PdZnSb2 (P-3m1)

PdZnSb2 was modelled from PdAuSb2 (P-3m1; itself a constructed crystal) by replacing Au by Zn.

r2SCAN: meta-GGA DFT (our DFT code), gave the structure
HSE06: hybrid DFT (our DFT code), relaxed for itself

Computing times, on virtual CPUs of a shared AMD EPYC server
Method | k-points | One run
r2SCAN (our DFT code) | 9×9×6 | 36 s on 1 CPU
r2SCAN+SOC (our DFT code) | 9×9×6 | 69 s on 1 CPU
HSE06 (our DFT code) | 7×7×5 | 52 s on 2 CPUs
HISS (our DFT code) | 7×7×5 | 42 s on 2 CPUs
PBEsol+DMFT (w2dynamics) | 12×12×8 | not given
One run is the wall time to compute the 4-atom cell from scratch, at fixed geometry with those k-points, plus any analysis of its bands, orbitals and charges, which differs between methods. DMFT's k-points and times are for primitive cells, which can have fewer atoms, and one run covers its bands and all the iterations of its loop.

The plasma energy is the unscreened one, from the bands' slopes on the Fermi surface, which was sampled on a fine grid of its own, and not on the k-mesh. It is not the plasmon's energy, which is shifted by transitions between bands. Among metals that have been measured, Drude fits to optical data mostly come within 10% of such values for simple and noble metals. They are up to about 40% lower for transition metals and their compounds, and lower still for strongly correlated ones. The mean over directions is a root mean square. The resistivity is only the part that phonons cause in a perfect, ordered crystal, by the Boltzmann equation with harmonic phonons and no thermal expansion. In tests, half of 74 compounds measured 1.1 to 2 times r2SCAN's value, or 1.2 to 2.1 times PBEsol's, in part from their defects. A quarter measured more, carbides often several times as much, and a few about a third less than was computed. The mean over directions is the inverse of the mean conductivity, and is near a polycrystal's value. HSE06 tends to make a metal's bands too wide and its moments too large, so a GGA is often nearer to measurement.

Trigonal, P-3m1 (No. 164), with a = 4.374 Å, c = 5.203 Å
Pd 1a (0, 0, 0)
Sb 2d (1/3, 2/3, 0.225)
Zn 1b (0, 0, 1/2)

At 0 K, r2SCAN finds no imaginary vibration in a supercell of 128 atoms.

Method | Formation energy (eV/atom) | Volume per atom (Å³) | Resistivity from phonons at 300 K (mean over directions), in μΩ cm | Drude plasma energy (mean over directions), in eV
r2SCAN | −0.239 | 21.55 | 20.8 | 5.65
HSE06 | −0.323 | 21.57 | n/a | n/a

It has no band gap in r2SCAN. It has none in HSE06 or HISS either. VdW-DF2 in the program VASP disagrees on the volume per atom, giving 25.17 Å³. Dynamical mean-field theory (PBEsol+DMFT in w2dynamics; U = 5.1 eV and J = 0.7 eV on Pd d; a static U of 2 eV on Sb p) describes the paramagnet at 600 K. Such results depend on U and J, and some true Mott insulators stay metals. The paramagnet is a Fermi liquid. It has a mass enhancement of 1.0 and no large unscreened d moment.